Relaxed structures: In0.25Ga0.75N/In0.3125Al0.375Ga0.3125N on In0.25Ga0.75N(10−10)

Each layer is strained to the substrate's lattice, and an alloy is one quasirandom cell.

Bulk In0.25Ga0.75N, strained in its (10-10) plane (12 Ga, 4 In and 16 N atoms), relaxed in r2SCAN+rVV10:
32
Lattice="10.628 0 0 0 6.544 0 0 -3.272 5.6671" pbc="T T T"
N 5.959 1.544 0.876
Ga 3.983 1.62 0.921
Ga 9.295 1.643 0.928
N 0.604 1.738 0.889
N 0.65 4.806 0.901
Ga 3.939 4.926 0.941
Ga 9.346 4.889 0.943
N 5.878 5.009 0.994
N 3.394 0.015 1.793
In 1.29 0.012 1.883
Ga 6.667 -0.008 1.861
N 8.676 -0.009 1.872
Ga 1.324 3.264 1.872
N 3.32 3.263 1.88
In 6.624 3.277 1.901
N 8.765 3.271 1.901
N 6.134 -0.091 3.722
In 4.006 -0.014 3.8
Ga 9.293 -0.02 3.788
N 0.707 3.276 3.77
Ga 3.883 3.289 3.803
Ga 9.38 3.279 3.774
N 5.828 3.386 3.842
N 0.624 -0.011 3.891
Ga 6.666 -1.661 4.718
N 8.65 -1.665 4.717
Ga 1.284 -1.636 4.743
Ga 1.283 1.631 4.736
N 8.812 1.649 4.718
In 6.683 1.68 4.727
N 3.227 -1.716 4.792
N 3.247 1.719 4.778

Bulk In0.3125Al0.375Ga0.3125N, strained in its (10-10) plane (6 Al, 5 Ga, 5 In and 16 N atoms), relaxed in r2SCAN+rVV10:
32
Lattice="10.628 0 0 0 6.544 0 0 -3.272 5.6335" pbc="T T T"
N 6.143 1.532 0.863
Al 9.243 1.658 0.919
N 0.577 4.819 0.852
Ga 3.983 4.915 0.941
Al 9.282 4.882 0.901
N 5.933 5.009 0.854
In 4.034 1.627 0.959
N 0.519 1.738 0.973
N 8.767 3.285 1.739
N 8.693 -0.019 1.826
In 1.267 -0.005 1.882
Ga 6.688 -0.023 1.87
Ga 1.303 3.281 1.85
In 6.654 3.303 1.885
N 3.409 -0.101 1.997
N 3.31 3.367 1.965
N 0.792 3.171 3.711
Al 4.075 -0.009 3.757
N 6.007 0.001 3.794
Ga 9.184 0.02 3.79
N 0.499 0.124 3.828
In 9.298 3.242 3.787
Al 3.996 3.273 3.766
N 5.931 3.265 3.902
N 3.493 -1.622 4.545
N 3.385 1.612 4.646
In 1.361 -1.592 4.675
Al 6.628 -1.643 4.693
Ga 1.368 1.611 4.688
Al 6.578 1.638 4.71
N 8.54 -1.558 4.767
N 8.479 1.553 4.801

A superlattice of the two layers (12 Al, 34 Ga, 18 In and 64 N atoms), relaxed in r2SCAN:
128
Lattice="10.628 0 0 0 6.544 0 0 0 22.6012" pbc="T T T"
Ga 3.978 4.896 0.849
N 5.927 4.994 0.795
N 5.983 1.545 0.863
Ga 4.035 1.642 0.907
N 0.623 4.799 0.863
Ga 9.286 4.864 0.936
N 0.549 1.746 1.038
Ga 9.242 1.673 0.981
N 3.387 6.539 1.688
N 3.317 3.272 1.849
In 6.62 3.307 1.85
Ga 6.67 6.507 1.786
Ga 1.303 3.288 1.911
In 1.272 6.52 1.897
N 8.67 6.525 1.874
N 8.747 3.288 1.961
N 6.119 6.429 3.656
In 3.99 6.523 3.727
N 0.7 3.293 3.8
Ga 3.883 3.29 3.775
Ga 9.368 3.286 3.804
N 5.826 3.385 3.798
Ga 9.288 6.522 3.787
N 0.622 6.528 3.903
Ga 1.282 1.633 4.731
N 8.799 1.643 4.723
N 3.253 1.71 4.743
In 6.667 1.661 4.681
Ga 6.658 4.879 4.693
N 8.638 4.888 4.726
N 3.229 4.834 4.756
Ga 1.284 4.912 4.756
N 5.959 4.814 6.523
Ga 3.987 4.892 6.55
N 0.65 1.535 6.564
Ga 9.341 1.618 6.61
Ga 3.946 1.652 6.585
N 5.887 1.735 6.636
Ga 9.291 4.919 6.595
N 0.601 5.011 6.557
N 3.402 3.294 7.436
In 1.295 3.286 7.541
Ga 6.668 3.265 7.521
N 8.675 3.267 7.541
Ga 1.327 6.533 7.526
N 3.328 6.521 7.515
In 6.619 -0.001 7.561
N 8.757 -0.001 7.56
Ga 3.892 0.004 9.433
N 6.146 3.191 9.402
N 0.705 6.532 9.409
Ga 9.379 6.543 9.42
N 5.842 0.109 9.517
N 0.626 3.286 9.542
In 4.01 3.292 9.452
Ga 9.295 3.271 9.457
N 3.177 1.552 10.321
Ga 1.251 1.632 10.352
Ga 6.726 1.608 10.369
N 8.701 1.6 10.376
Ga 1.29 4.914 10.408
N 8.82 4.941 10.409
In 6.684 4.958 10.449
N 3.268 5.014 10.508
N 6.13 1.528 12.216
Al 9.3 1.633 12.202
N 0.577 1.726 12.166
N 0.609 4.82 12.23
Al 9.353 4.907 12.233
In 4.004 1.608 12.271
Ga 3.946 4.946 12.377
N 5.888 5.023 12.407
N 8.777 3.276 12.998
Ga 1.328 3.253 13.148
In 1.285 0.026 13.204
N 8.707 6.534 13.158
Ga 6.692 0.004 13.285
N 3.321 3.346 13.328
In 6.661 3.27 13.274
N 3.404 6.481 13.409
N 0.789 3.149 15.012
Al 4.077 0.003 15.146
Ga 9.194 0.021 15.128
In 9.296 3.239 15.083
Al 4.001 3.266 15.13
N 6.011 0.018 15.191
N 0.506 0.123 15.153
N 5.938 3.259 15.282
N 3.496 4.917 15.912
Ga 1.368 1.606 16.027
N 3.382 1.619 16.019
In 1.358 4.936 15.993
Al 6.585 1.643 16.085
N 8.488 1.56 16.133
Al 6.63 4.903 16.054
N 8.548 4.978 16.096
N 0.576 1.544 17.823
N 5.935 1.737 17.849
Ga 3.982 1.643 17.932
Al 9.286 1.61 17.87
N 6.14 4.806 17.852
Al 9.252 4.928 17.89
N 0.529 5.006 17.941
In 4.027 4.9 17.966
N 8.776 0.012 18.716
Ga 1.295 0.011 18.835
Ga 6.689 3.248 18.846
N 8.697 3.249 18.795
In 6.661 0.032 18.863
In 1.26 3.258 18.865
N 3.303 0.107 18.965
N 3.399 3.158 18.985
Al 4.067 3.253 20.735
N 5.993 3.271 20.75
N 0.786 6.46 20.708
Al 3.992 0.012 20.762
Ga 9.182 3.28 20.758
N 0.497 3.37 20.818
In 9.288 6.531 20.781
N 5.923 6.538 20.867
N 3.535 1.661 21.624
N 3.373 4.871 21.561
Al 6.565 4.901 21.644
Al 6.564 1.636 21.672
In 1.393 1.68 21.707
N 8.482 1.729 21.747
N 8.462 4.81 21.744
Ga 1.366 4.875 21.652
